Relaxed crystal structures

PbGa2S4 (Fddd), relaxed in r2SCAN+rVV10:
{"group": "Fddd", "origin": 1, "cell": {"a": 12.172, "b": 20.41, "c": 20.713}, "sites": [["Pb", "8a", 0, 0, 0], ["Pb", "8b", 0, 0, 0.5], ["Pb", "16g", 0, 0, 0.2522], ["Ga", "32h", 0.0012, 0.1372, 0.1254], ["Ga", "32h", 0.5395, 0.1791, 0.1249], ["S", "32h", 0.126, 0.1247, 0.208], ["S", "32h", 0.6242, 0.1251, 0.2083], ["S", "32h", 0.8899, 0.0461, 0.126], ["S", "32h", 0.8788, 0.2194, 0.1259]]}
